Relaxed structures: P42/nmc ZrO2(101) on Pmc21 AlInN2(010) [wurtzite (10-10)]

3 cells of ZrO2(101) on 4 of AlInN2(010), with [10-1] along [100]; the film is strained by +4.0% and −0.5% in the plane and −1.5% along its normal. The learned potential PET-MAD placed the film on the substrate, for up to three pairs of terminations. DFT then relaxed up to 6 Å on each side of the interface, with the rest of the substrate held and the rest of the film rigid, and the same atoms of each slab alone.

The strained slab of P42/nmc ZrO2(101) alone (84 O and 42 Zr atoms), relaxed in r2SCAN+rVV10:
126
Lattice="6.5761 0 0 0 10.7364 0 0 0 33.6" pbc="T T F"
O 1.927 3.349 7.278
O 1.927 6.928 7.278
O 1.927 10.506 7.278
O 5.754 1.556 7.399
O 5.754 5.135 7.399
O 5.754 8.714 7.399
Zr 0.003 3.346 8.02
Zr 0.003 6.924 8.02
Zr 0.003 10.503 8.02
Zr 3.048 1.554 8.222
Zr 3.048 5.132 8.222
Zr 3.048 8.711 8.222
O 4.069 3.344 8.672
O 4.069 6.923 8.672
O 4.069 10.502 8.672
O 1.231 1.558 9.045
O 1.231 5.137 9.045
O 1.231 8.716 9.045
O 6.258 3.348 10.103
O 6.258 6.927 10.103
O 6.258 10.506 10.103
O 3.432 1.554 10.379
O 3.432 5.133 10.379
O 3.432 8.712 10.379
Zr 4.367 3.344 10.9
Zr 4.367 6.922 10.9
Zr 4.367 10.501 10.9
Zr 0.924 1.553 11.077
Zr 0.924 5.132 11.077
Zr 0.924 8.711 11.077
O 1.83 3.343 11.572
O 1.83 6.922 11.572
O 1.83 10.501 11.572
O 5.597 1.559 11.869
O 5.597 5.138 11.869
O 5.597 8.717 11.869
O 4.029 3.351 12.988
O 4.029 6.929 12.988
O 4.029 10.508 12.988
O 1.257 1.553 13.324
O 1.257 5.131 13.324
O 1.257 8.71 13.324
Zr 2.153 3.343 13.836
Zr 2.153 6.922 13.836
Zr 2.153 10.501 13.836
Zr 5.346 1.556 13.937
Zr 5.346 5.135 13.937
Zr 5.346 8.714 13.937
O 6.231 3.348 14.46
O 6.231 6.926 14.46
O 6.231 10.505 14.46
O 3.467 1.554 14.784
O 3.467 5.133 14.784
O 3.467 8.712 14.784
O 1.902 3.351 15.901
O 1.902 6.929 15.901
O 1.902 10.508 15.901
O 5.706 1.553 16.238
O 5.706 5.131 16.238
O 5.706 8.71 16.238
Zr 0.027 3.343 16.75
Zr 0.027 6.922 16.75
Zr 0.027 10.501 16.75
Zr 3.219 1.556 16.85
Zr 3.219 5.135 16.85
Zr 3.219 8.714 16.85
O 4.104 3.348 17.373
O 4.104 6.926 17.373
O 4.104 10.505 17.373
O 1.341 1.554 17.697
O 1.341 5.133 17.697
O 1.341 8.712 17.697
O 6.351 3.351 18.814
O 6.351 6.929 18.814
O 6.351 10.508 18.814
O 3.58 1.553 19.151
O 3.58 5.131 19.151
O 3.58 8.71 19.151
Zr 4.476 3.343 19.663
Zr 4.476 6.922 19.663
Zr 4.476 10.501 19.663
Zr 1.092 1.556 19.764
Zr 1.092 5.135 19.764
Zr 1.092 8.714 19.764
O 1.977 3.348 20.286
O 1.977 6.926 20.286
O 1.977 10.505 20.286
O 5.79 1.554 20.611
O 5.79 5.133 20.611
O 5.79 8.712 20.611
O 4.219 3.344 21.725
O 4.219 6.923 21.725
O 4.219 10.501 21.725
O 1.421 1.557 22.034
O 1.421 5.136 22.034
O 1.421 8.715 22.034
Zr 2.326 3.347 22.52
Zr 2.326 6.926 22.52
Zr 2.326 10.505 22.52
Zr 5.453 1.556 22.702
Zr 5.453 5.135 22.702
Zr 5.453 8.713 22.702
O 6.375 3.346 23.219
O 6.375 6.925 23.219
O 6.375 10.503 23.219
O 3.571 1.554 23.507
O 3.571 5.133 23.507
O 3.571 8.712 23.507
O 2.008 3.343 24.55
O 2.008 6.922 24.55
O 2.008 10.501 24.55
O 5.77 1.556 24.933
O 5.77 5.134 24.933
O 5.77 8.713 24.933
Zr 0.205 3.346 25.383
Zr 0.205 6.925 25.383
Zr 0.205 10.504 25.383
Zr 3.24 1.554 25.591
Zr 3.24 5.133 25.591
Zr 3.24 8.712 25.591
O 4.066 3.345 26.214
O 4.066 6.923 26.214
O 4.066 10.502 26.214
O 1.317 1.555 26.34
O 1.317 5.134 26.34
O 1.317 8.713 26.34
